Relaxed structures from a DFT study of these cases:
- bis(acetylacetonato)dicarbonylruthenium adsorbed on a full inhibitor layer of bis(dimethylamino)dimethylsilane (bound by SiMe2(NMe2)2 + H* → SiC4H12N* + C2H7N; 0.7 per nm²) on methylated amorphous SiO2 (a model of SiOCH), with 2.8 Si-CH3 and 1.4 OH per nm²
- the reaction O-H* + Ru(acac)2(CO)2 → O-Ru(acac)(CO)2* + Hacac (Ru(acac)2(CO)2 = bis(acetylacetonato)dicarbonylruthenium) at a full inhibitor layer of bis(dimethylamino)dimethylsilane (bound by SiMe2(NMe2)2 + H* → SiC4H12N* + C2H7N; 0.7 per nm²) on methylated amorphous SiO2 (a model of SiOCH), with 2.8 Si-CH3 and 1.4 OH per nm²
- the reaction [C4H12NSi]* + Ru(acac)2(CO)2 → [C4H12NSi]Ru(acac)2(CO)* + CO (Ru(acac)2(CO)2 = bis(acetylacetonato)dicarbonylruthenium) at a full inhibitor layer of bis(dimethylamino)dimethylsilane (bound by SiMe2(NMe2)2 + H* → SiC4H12N* + C2H7N; 0.7 per nm²) on methylated amorphous SiO2 (a model of SiOCH), with 2.8 Si-CH3 and 1.4 OH per nm²

They can include metastable forms and reference structures, such as a clean host or a free molecule. Learned potentials proposed many of the starting structures, and made any amorphous part.

A slab (C20H45NO62RuSi30), relaxed in r2SCAN+rVV10 with the first 34 atoms held:
159
Lattice="12.0481 0 0 -0.1842 12.0409 0 0 0 30" pbc="T T F"
H 6.495 8.504 6
H 1.397 2.37 6.221
H 5.891 4.253 6.189
H 11.44 11.547 6.236
O 0.269 11.591 6.618
O 0.771 2.226 6.933
O 8.161 3.645 7.092
H 10.633 4.226 7.212
Si 6.606 3.958 7.436
Si 6.571 8.685 7.449
Si 0.771 0.764 7.654
O 7.192 10.182 7.744
H 2.94 4.14 7.884
Si 9.444 3.98 8.027
O 5.941 2.668 8.148
O 7.549 7.546 8.092
O 5.076 8.57 8.086
O 2.237 0.405 8.21
O 6.488 5.182 8.481
O 9.145 0.083 8.704
O 11.695 0.874 8.784
O 9.067 5.368 8.81
O 3.884 10.753 8.875
O 9.703 2.679 8.951
Si 7.654 6.183 8.968
Si 7.948 10.878 9.001
Si 3.326 0.06 9.346
Si 10.2 1.178 9.301
Si 4.285 9.267 9.312
O 8.806 9.659 9.647
O 2.968 8.441 9.835
O 6.863 11.426 10.101
O 5.329 9.28 10.562
O 2.308 11.819 10.685
Si 3.006 4.301 9.329
O 2.972 5.893 9.486
O 4.472 1.167 9.663
Si 5.364 2.52 9.672
O 4.377 3.752 9.986
O 1.789 3.59 10.132
O 7.302 6.465 10.515
Si 2.832 7.031 10.594
O 6.53 2.64 10.82
O 10.319 1.086 10.905
Si 9.203 9.482 11.215
O 1.396 6.824 11.329
O 11.721 3.265 11.536
O 10.679 10.031 11.487
O 4.13 7.027 11.581
Si 1.292 3.32 11.65
O 9.01 7.968 11.724
Si 7.089 11.461 11.712
Si 10.47 2.328 11.934
O 9.042 3.149 11.884
Si 4.96 8.4 11.913
Si 7.576 2.416 12.045
Si 7.663 7.093 11.951
Si 2.011 0.305 12.131
O 7.91 0.846 12.069
O 8.186 10.36 12.099
O 1.973 1.939 12.191
O 0.32 11.844 12.321
O 6.399 7.968 12.517
O 1.684 4.585 12.621
O 5.855 11.226 12.725
Si 1.153 6.124 12.783
Si 11.451 10.613 12.78
O 3.948 9.238 12.852
O 7.967 5.955 13.034
O 0.313 9.36 13.244
O 2.757 11.628 13.246
O 10.795 1.817 13.419
O 11.707 6.099 13.43
O 7.089 2.756 13.559
H 9.223 3.904 13.831
O 1.926 7.167 13.782
Si 3.353 10.286 13.939
O 10.453 11.238 13.913
Si 1.137 8.5 14.341
Si 5.982 11.197 14.39
Si 10.38 0.705 14.527
H 2.524 2.905 14.481
Si 8.463 5.811 14.58
H 7.109 9.074 14.639
O 9.124 4.317 14.699
O 8.82 1.001 14.813
H 8.287 10.378 14.784
O 6.258 0.685 14.882
Si 7.412 1.813 14.889
H 0.804 3.005 14.881
O 9.657 6.891 14.892
O 2.266 9.517 14.882
O 4.543 10.679 14.931
Si 11.245 6.557 14.965
C 7.274 10.077 15.034
C 1.796 2.801 15.289
H 3.907 1.298 15.435
O 0.026 7.929 15.37
H 6.205 5.511 15.473
O 11.248 0.908 15.847
N 1.863 1.463 15.847
C 7.084 6.09 15.759
H 6.801 7.145 15.764
H 2.032 3.576 16.038
H 11.217 4.338 16.026
H 7.157 10.067 16.12
C 3.22 1.168 16.275
C 11.627 5.317 16.263
C 3.534 6.152 16.335
H 0.654 5.227 16.419
H 10.26 10.312 16.428
C 7.248 2.647 16.524
H 3.312 0.14 16.617
H 6.539 3.475 16.551
Si 0.532 0.942 16.818
H 7.368 5.817 16.778
H 9.135 9.019 16.83
H 0.868 10.529 16.804
H 8.199 2.989 16.921
O 3.019 6.979 16.902
H 3.563 1.831 17.09
H 6.736 1.883 17.163
H 11.187 5.653 17.207
H 4.04 9.87 17.165
C 9.827 9.752 17.253
C 0.731 11.319 17.543
O 8.68 11.766 17.71
H 10.61 9.199 17.77
H 11.866 3.087 17.882
O 6.027 11.437 18.04
H 1.649 11.389 18.131
C 0.167 2.11 18.216
C 4.302 9.858 18.226
C 9.074 10.657 18.188
H -0.067 11.026 18.226
H 5.048 9.071 18.36
C 4.912 11.176 18.603
Ru 7.495 0.881 18.709
H 1.077 2.266 18.806
H 3.415 9.624 18.81
H 11.455 1.703 18.886
C 8.662 2.136 19.346
C 8.839 10.188 19.494
C 4.238 12.022 19.489
O 5.913 1.851 19.577
H 9.296 9.241 19.749
O 9.352 2.959 19.776
C 4.813 1.276 19.858
H 3.29 11.673 19.873
H 3.63 3.03 20.087
O 7.372 11.857 20.381
C 8.046 10.773 20.477
C 3.862 2.126 20.654
H 2.936 1.604 20.887
H 4.347 2.444 21.578
C 7.903 10.109 21.816
H 8.419 9.153 21.855
H 6.844 9.966 22.037
H 8.306 10.768 22.588

A slab (C19H45NO61RuSi30), relaxed in r2SCAN+rVV10 with the first 34 atoms held:
157
Lattice="12.0481 0 0 -0.1842 12.0409 0 0 0 30" pbc="T T F"
H 6.495 8.504 6
H 1.397 2.37 6.221
H 5.891 4.253 6.189
H 11.44 11.547 6.236
O 0.269 11.591 6.618
O 0.771 2.226 6.933
O 8.161 3.645 7.092
H 10.633 4.226 7.212
Si 6.606 3.958 7.436
Si 6.571 8.685 7.449
Si 0.771 0.764 7.654
O 7.192 10.182 7.744
H 2.94 4.14 7.884
Si 9.444 3.98 8.027
O 5.941 2.668 8.148
O 7.549 7.546 8.092
O 5.076 8.57 8.086
O 2.237 0.405 8.21
O 6.488 5.182 8.481
O 9.145 0.083 8.704
O 11.695 0.874 8.784
O 9.067 5.368 8.81
O 3.884 10.753 8.875
O 9.703 2.679 8.951
Si 7.654 6.183 8.968
Si 7.948 10.878 9.001
Si 3.326 0.06 9.346
Si 10.2 1.178 9.301
Si 4.285 9.267 9.312
O 8.806 9.659 9.647
O 2.968 8.441 9.835
O 6.863 11.426 10.101
O 5.329 9.28 10.562
O 2.308 11.819 10.685
Si 3.005 4.302 9.329
O 2.971 5.894 9.487
O 4.472 1.167 9.663
Si 5.364 2.521 9.672
O 4.376 3.752 9.986
O 1.788 3.592 10.132
O 7.302 6.465 10.515
Si 2.831 7.031 10.595
O 6.528 2.643 10.822
O 10.318 1.085 10.905
Si 9.203 9.481 11.215
O 1.395 6.825 11.331
O 11.719 3.265 11.535
O 10.681 10.027 11.485
Si 1.29 3.32 11.65
O 4.13 7.028 11.582
O 9.009 7.968 11.725
Si 7.09 11.461 11.712
Si 10.468 2.327 11.934
O 9.042 3.149 11.884
Si 4.958 8.401 11.914
Si 7.575 2.417 12.046
Si 7.661 7.093 11.952
Si 2.01 0.305 12.13
O 7.909 0.848 12.068
O 8.188 10.361 12.099
O 1.973 1.939 12.19
O 0.318 11.845 12.317
O 6.398 7.969 12.517
O 1.679 4.585 12.622
O 5.857 11.226 12.726
Si 1.15 6.125 12.785
Si 11.455 10.61 12.776
O 3.946 9.241 12.85
O 7.964 5.954 13.036
O 0.324 9.36 13.235
O 2.754 11.629 13.248
O 10.795 1.815 13.417
O 11.702 6.104 13.428
O 7.092 2.756 13.562
H 9.227 3.906 13.837
O 1.924 7.164 13.786
Si 3.351 10.287 13.94
O 10.458 11.232 13.912
Si 1.138 8.499 14.339
Si 5.981 11.198 14.391
Si 10.382 0.699 14.523
H 2.518 2.891 14.471
Si 8.459 5.812 14.582
O 9.123 4.319 14.704
H 7.103 9.074 14.654
O 8.82 0.988 14.805
H 8.286 10.376 14.785
O 6.257 0.686 14.882
Si 7.418 1.808 14.889
H 0.805 3.009 14.889
O 9.651 6.893 14.895
O 2.265 9.517 14.884
O 4.542 10.681 14.931
Si 11.241 6.563 14.964
C 7.272 10.081 15.039
C 1.8 2.801 15.289
H 3.902 1.285 15.427
O 0.018 7.939 15.365
H 6.197 5.51 15.473
O 11.247 0.905 15.844
C 7.076 6.091 15.759
H 6.793 7.145 15.764
N 1.862 1.466 15.854
H 2.048 3.58 16.029
H 11.24 4.342 16.023
H 7.158 10.081 16.126
C 3.221 1.162 16.272
C 11.635 5.328 16.262
H 0.664 5.257 16.42
C 7.282 2.634 16.531
H 10.242 10.338 16.463
H 3.308 0.134 16.615
H 6.619 3.497 16.577
Si 0.53 0.943 16.819
H 7.359 5.82 16.779
H 0.856 10.528 16.806
H 8.255 2.922 16.92
H 9.115 9.048 16.872
H 3.575 1.823 17.083
H 6.743 1.879 17.158
H 11.186 5.655 17.204
H 4.075 9.886 17.189
C 9.808 9.782 17.291
C 0.73 11.32 17.544
O 8.679 11.807 17.745
H 10.59 9.23 17.81
H 11.878 3.092 17.884
H 1.653 11.388 18.124
O 6.027 11.478 18.063
C 0.147 2.103 18.218
C 9.058 10.693 18.223
H -0.064 11.032 18.236
C 4.308 9.895 18.256
H 5.049 9.11 18.429
C 4.91 11.219 18.623
Ru 7.491 0.924 18.735
H 1.038 2.232 18.84
H 3.405 9.676 18.823
H 11.404 1.703 18.855
C 8.65 2.179 19.383
C 4.415 0.028 19.501
C 8.813 10.225 19.527
O 5.904 1.899 19.587
O 9.331 3.003 19.826
H 9.26 9.273 19.782
C 4.802 1.326 19.864
H 3.281 11.722 19.882
H 3.55 3.039 20.027
O 7.357 11.905 20.412
C 8.024 10.817 20.509
C 3.841 2.183 20.64
H 2.946 1.639 20.934
H 4.34 2.579 21.525
H 8.373 9.19 21.884
C 7.881 10.158 21.851
H 6.822 10.042 22.086
H 8.311 10.807 22.616

A slab (C8H31NO56Si30), relaxed in r2SCAN+rVV10 with the first 34 atoms held:
126
Lattice="12.0481 0 0 -0.1842 12.0409 0 0 0 27.5" pbc="T T F"
H 6.495 8.504 6
H 1.397 2.37 6.221
H 5.891 4.253 6.189
H 11.44 11.547 6.235
O 0.269 11.591 6.618
O 0.771 2.226 6.933
O 8.161 3.645 7.092
H 10.633 4.226 7.212
Si 6.606 3.958 7.436
Si 6.571 8.685 7.449
Si 0.771 0.764 7.654
O 7.192 10.182 7.743
H 2.94 4.14 7.884
Si 9.444 3.98 8.027
O 5.941 2.668 8.148
O 7.549 7.546 8.092
O 5.076 8.57 8.086
O 2.237 0.405 8.21
O 6.488 5.182 8.481
O 9.145 0.083 8.704
O 11.695 0.874 8.784
O 9.067 5.368 8.81
O 3.884 10.753 8.875
O 9.703 2.679 8.951
Si 7.654 6.183 8.968
Si 7.948 10.878 9
Si 3.326 0.06 9.347
Si 10.2 1.178 9.301
Si 4.285 9.267 9.312
O 8.806 9.659 9.647
O 2.968 8.441 9.835
O 6.863 11.426 10.101
O 5.329 9.28 10.562
O 2.308 11.819 10.685
Si 3.018 4.298 9.331
O 3.013 5.893 9.47
O 4.472 1.164 9.662
Si 5.367 2.514 9.671
O 4.386 3.747 9.99
O 1.805 3.598 10.15
O 7.304 6.463 10.516
Si 2.848 7.024 10.58
O 6.532 2.622 10.817
O 10.324 1.087 10.902
Si 9.201 9.48 11.213
O 1.405 6.792 11.289
O 11.726 3.265 11.53
O 10.678 10.028 11.481
O 4.132 7.034 11.585
Si 1.296 3.316 11.664
O 9.018 7.966 11.719
Si 7.093 11.468 11.715
Si 10.463 2.34 11.917
O 9.037 3.161 11.856
Si 4.968 8.402 11.918
Si 7.581 2.411 12.039
Si 7.673 7.09 11.952
Si 2.003 0.296 12.131
O 7.938 0.845 12.066
O 8.172 10.348 12.097
O 1.965 1.93 12.215
O 0.312 11.836 12.33
O 6.408 7.964 12.518
O 1.682 4.574 12.643
O 5.863 11.271 12.745
Si 1.154 6.121 12.752
Si 11.43 10.611 12.785
O 3.979 9.251 12.87
O 8 5.961 13.035
O 0.274 9.361 13.287
O 2.734 11.618 13.259
O 10.751 1.83 13.406
O 11.695 6.128 13.358
O 7.091 2.754 13.548
O 1.929 7.172 13.738
H 9.229 3.887 13.761
O 10.4 11.247 13.881
Si 3.354 10.284 13.956
Si 1.134 8.479 14.341
Si 5.966 11.248 14.411
Si 10.346 0.712 14.502
O 9.173 4.286 14.639
Si 8.499 5.776 14.576
H 7.064 9.113 14.706
H 8.276 10.387 14.718
O 6.24 0.725 14.939
O 8.798 1.01 14.863
Si 7.397 1.86 14.918
Si 11.295 6.487 14.936
O 2.265 9.498 14.88
O 9.705 6.818 14.953
C 7.273 10.127 15.048
O 4.529 10.722 14.95
H 6.231 5.46 15.439
O 0.06 7.858 15.381
C 7.098 6.054 15.73
H 6.81 7.107 15.699
O 11.289 0.908 15.768
H 11.456 4.168 15.753
H 2.774 0.839 15.927
H 0.87 5.109 16.109
C 11.827 5.142 16.072
H 7.245 10.135 16.14
C 7.242 2.77 16.503
H 6.326 3.361 16.536
H 8.092 3.414 16.709
H 2.033 11.381 16.693
H 7.359 5.812 16.761
H 0.039 10.227 16.84
C 2.483 0.379 16.883
H 2.033 3.02 16.916
H 11.472 5.336 17.087
Si 11.815 0.587 17.307
H 7.173 2.017 17.292
H 10.446 10.476 17.399
H 3.369 0.383 17.528
N 1.387 1.091 17.519
C 11.481 10.793 17.549
C 1.744 2.463 17.819
H 10.625 2.595 18.143
H 0.914 2.99 18.289
H 9.683 1.131 18.38
C 10.693 1.546 18.439
H 2.596 2.492 18.509
H 11.783 10.496 18.555
H 11.014 1.503 19.48

A slab (C20H45NO62RuSi30), relaxed in r2SCAN+rVV10 with the first 34 atoms held:
159
Lattice="12.0481 0 0 -0.1842 12.0409 0 0 0 30" pbc="T T F"
H 6.495 8.504 6
H 1.397 2.37 6.221
H 5.891 4.253 6.189
H 11.44 11.547 6.236
O 0.269 11.591 6.618
O 0.771 2.226 6.933
O 8.161 3.645 7.092
H 10.633 4.226 7.212
Si 6.606 3.958 7.436
Si 6.571 8.685 7.449
Si 0.771 0.764 7.654
O 7.192 10.182 7.744
H 2.94 4.14 7.884
Si 9.444 3.98 8.027
O 5.941 2.668 8.148
O 7.549 7.546 8.092
O 5.076 8.57 8.086
O 2.237 0.405 8.21
O 6.488 5.182 8.481
O 9.145 0.083 8.704
O 11.695 0.874 8.784
O 9.067 5.368 8.81
O 3.884 10.753 8.875
O 9.703 2.679 8.951
Si 7.654 6.183 8.968
Si 7.948 10.878 9.001
Si 3.326 0.06 9.346
Si 10.2 1.178 9.301
Si 4.285 9.267 9.312
O 8.806 9.659 9.647
O 2.968 8.441 9.835
O 6.863 11.426 10.101
O 5.329 9.28 10.562
O 2.308 11.819 10.685
Si 3.013 4.298 9.33
O 3.005 5.892 9.466
O 4.471 1.165 9.662
Si 5.364 2.516 9.667
O 4.382 3.748 9.988
O 1.803 3.592 10.15
O 7.311 6.462 10.518
Si 2.846 7.023 10.579
O 6.536 2.633 10.801
O 10.323 1.089 10.904
Si 9.2 9.488 11.216
O 1.402 6.789 11.287
O 11.728 3.258 11.539
O 10.673 10.042 11.499
O 4.135 7.028 11.578
Si 1.3 3.31 11.666
O 9.022 7.973 11.72
Si 7.09 11.474 11.714
Si 10.462 2.339 11.925
O 9.036 3.163 11.864
Si 4.973 8.394 11.913
Si 7.574 2.421 12.03
Si 7.681 7.091 11.953
Si 2.007 0.291 12.134
O 7.931 0.855 12.055
O 8.169 10.355 12.098
O 1.971 1.926 12.218
O 0.314 11.84 12.344
O 6.412 7.96 12.515
O 1.685 4.57 12.641
Si 1.151 6.115 12.749
O 5.858 11.281 12.742
Si 11.425 10.622 12.805
O 3.987 9.244 12.863
O 8.013 5.966 13.038
O 0.262 9.371 13.316
O 2.737 11.603 13.258
O 10.747 1.836 13.419
O 11.695 6.118 13.363
O 7.052 2.773 13.525
O 1.925 7.166 13.732
H 9.22 3.891 13.76
O 10.401 11.268 13.904
Si 3.362 10.268 13.953
Si 1.134 8.471 14.346
Si 5.957 11.263 14.407
Si 10.29 0.732 14.508
O 9.157 4.279 14.642
Si 8.5 5.777 14.583
H 7.062 9.139 14.703
H 8.277 10.41 14.715
O 8.729 1.014 14.808
O 6.186 0.748 14.926
Si 7.344 1.883 14.899
Si 11.303 6.473 14.945
O 2.285 9.469 14.872
O 4.532 10.711 14.95
O 9.714 6.806 14.966
C 7.274 10.154 15.045
H 6.22 5.497 15.43
O 0.067 7.845 15.389
H 1.46 0.029 15.599
C 7.095 6.075 15.727
H 6.826 7.133 15.693
O 11.138 0.961 15.84
H 11.439 4.157 15.771
H 0.885 5.066 16.083
C 11.841 5.123 16.074
H 7.247 10.16 16.137
H 1.371 2.23 16.319
C 7.201 2.793 16.484
H 6.289 3.39 16.519
H 10.518 10.295 16.505
C 1.509 11.721 16.611
H 8.056 3.429 16.692
H 1.146 10.706 16.738
H 2.591 11.721 16.738
H 7.343 5.83 16.761
H 11.519 5.33 17.098
H 7.123 2.043 17.275
Si 11.334 0.463 17.412
C 1.557 1.945 17.36
C 10.562 10.746 17.5
H 5.678 12.024 17.462
N 1.066 0.569 17.617
H 2.629 1.977 17.558
H 1.443 7.759 17.677
H 3.162 7.363 17.94
H 9.557 10.716 17.928
H 1.058 2.653 18.02
H 10.567 2.715 18.021
H 11.21 10.136 18.129
H 4.599 9.131 18.271
C 2.287 7.851 18.364
H 6.294 10.672 18.435
C 5.635 11.54 18.443
H 9.411 1.482 18.521
C 10.477 1.721 18.465
C 3.82 9.824 18.558
C 2.525 9.306 18.659
C 4.207 11.161 18.728
O 1.483 9.966 18.977
O 3.644 0.099 19.052
H 6.163 0.216 19.188
H 2.006 7.34 19.288
H 10.867 1.745 19.481
Ru 1.501 11.946 19.625
O 11.608 11.56 20.138
C 1.596 1.582 20.321
H 9.516 9.956 20.576
O 1.512 2.64 20.79
C 11.291 10.941 21.206
H 9.258 11.591 21.169
C 9.819 10.672 21.345
O 2.249 11.142 21.34
C 5.038 0.653 21.798
O 4.349 1.45 22.196
C 0.116 10.501 22.205
C 1.515 10.606 22.226
H 9.558 10.268 22.321
H 3.133 9.493 23.049
H 11.711 10.002 23.05
C 2.27 10.057 23.404
H 1.65 9.426 24.037
H 2.651 10.889 24.002

A slab (C19H45NO61RuSi30), relaxed in r2SCAN+rVV10 with the first 34 atoms held:
157
Lattice="12.0481 0 0 -0.1842 12.0409 0 0 0 30" pbc="T T F"
H 6.495 8.504 6
H 1.397 2.37 6.221
H 5.891 4.253 6.189
H 11.44 11.547 6.236
O 0.269 11.591 6.618
O 0.771 2.226 6.933
O 8.161 3.645 7.092
H 10.633 4.226 7.212
Si 6.606 3.958 7.436
Si 6.571 8.685 7.449
Si 0.771 0.764 7.654
O 7.192 10.182 7.744
H 2.94 4.14 7.884
Si 9.444 3.98 8.027
O 5.941 2.668 8.148
O 7.549 7.546 8.092
O 5.076 8.57 8.086
O 2.237 0.405 8.21
O 6.488 5.182 8.481
O 9.145 0.083 8.704
O 11.695 0.874 8.784
O 9.067 5.368 8.81
O 3.884 10.753 8.875
O 9.703 2.679 8.951
Si 7.654 6.183 8.968
Si 7.948 10.878 9.001
Si 3.326 0.06 9.346
Si 10.2 1.178 9.301
Si 4.285 9.267 9.312
O 8.806 9.659 9.647
O 2.968 8.441 9.835
O 6.863 11.426 10.101
O 5.329 9.28 10.562
O 2.308 11.819 10.685
Si 3.013 4.298 9.33
O 3.005 5.892 9.466
O 4.471 1.165 9.662
Si 5.364 2.516 9.667
O 4.382 3.748 9.988
O 1.803 3.592 10.149
O 7.312 6.462 10.518
Si 2.846 7.023 10.579
O 6.536 2.632 10.801
O 10.323 1.09 10.904
Si 9.2 9.488 11.216
O 1.401 6.788 11.285
O 11.728 3.259 11.538
O 10.672 10.044 11.499
O 4.134 7.028 11.578
Si 1.3 3.31 11.665
O 9.022 7.973 11.72
Si 7.09 11.475 11.714
Si 10.461 2.34 11.924
O 9.036 3.164 11.863
Si 4.974 8.394 11.913
Si 7.574 2.421 12.03
Si 7.682 7.091 11.953
Si 2.007 0.291 12.134
O 7.932 0.856 12.055
O 8.168 10.355 12.098
O 1.971 1.926 12.217
O 0.314 11.84 12.345
O 6.412 7.959 12.515
O 1.685 4.571 12.64
Si 1.151 6.115 12.748
O 5.859 11.283 12.743
Si 11.424 10.624 12.805
O 3.989 9.245 12.864
O 8.015 5.966 13.038
O 0.26 9.371 13.316
O 2.737 11.604 13.258
O 10.746 1.837 13.418
O 11.695 6.117 13.364
O 7.052 2.772 13.524
O 1.925 7.167 13.73
H 9.221 3.891 13.761
O 10.4 11.27 13.904
Si 3.363 10.269 13.953
Si 1.135 8.472 14.344
Si 5.957 11.264 14.408
Si 10.29 0.733 14.508
O 9.156 4.278 14.644
Si 8.501 5.777 14.583
H 7.058 9.14 14.708
H 8.276 10.408 14.711
O 8.73 1.015 14.811
O 6.187 0.749 14.928
Si 7.344 1.884 14.9
Si 11.305 6.472 14.946
O 2.285 9.469 14.87
O 9.716 6.805 14.968
C 7.274 10.155 15.046
O 4.531 10.713 14.95
H 6.218 5.504 15.426
O 0.07 7.845 15.389
H 1.271 12.034 15.604
C 7.096 6.078 15.727
H 6.83 7.137 15.695
O 11.142 0.964 15.837
H 11.439 4.157 15.777
H 0.888 5.064 16.082
C 11.844 5.124 16.076
H 7.251 10.165 16.139
H 1.394 2.207 16.291
C 7.198 2.797 16.483
H 6.297 3.409 16.506
H 10.507 10.307 16.534
C 1.5 11.696 16.621
H 8.061 3.42 16.7
H 2.582 11.682 16.748
H 7.341 5.829 16.76
H 1.122 10.689 16.764
H 11.526 5.335 17.1
C 1.581 1.934 17.336
H 7.098 2.049 17.274
Si 11.338 0.482 17.414
H 2.654 1.951 17.528
C 10.55 10.771 17.523
H 5.695 11.988 17.495
N 1.07 0.569 17.613
H 1.514 7.776 17.612
H 9.542 10.756 17.948
H 1.096 2.658 17.988
H 10.632 2.754 18.025
H 3.159 7.325 18.122
H 11.191 10.166 18.164
H 4.579 9.114 18.329
C 2.254 7.856 18.412
H 9.421 1.556 18.476
C 10.495 1.759 18.455
H 6.287 10.65 18.499
C 5.632 11.52 18.482
C 3.803 9.817 18.6
C 2.504 9.309 18.704
C 4.197 11.154 18.753
O 1.466 9.979 19.013
O 3.638 0.102 19.05
H 6.152 0.211 19.218
H 1.821 7.379 19.294
H 10.858 1.757 19.481
Ru 1.499 11.97 19.63
O 11.605 11.599 20.159
C 1.619 1.612 20.312
H 9.502 10.034 20.571
O 1.561 2.676 20.773
C 11.296 10.971 21.224
H 9.27 11.638 21.253
C 9.823 10.705 21.371
O 2.254 11.187 21.352
C 0.126 10.522 22.213
C 1.526 10.636 22.232
H 9.575 10.255 22.33
H 3.102 9.447 23.024
H 11.726 10.01 23.053
C 2.287 10.069 23.397
H 2.739 10.887 23.962
H 1.655 9.485 24.062
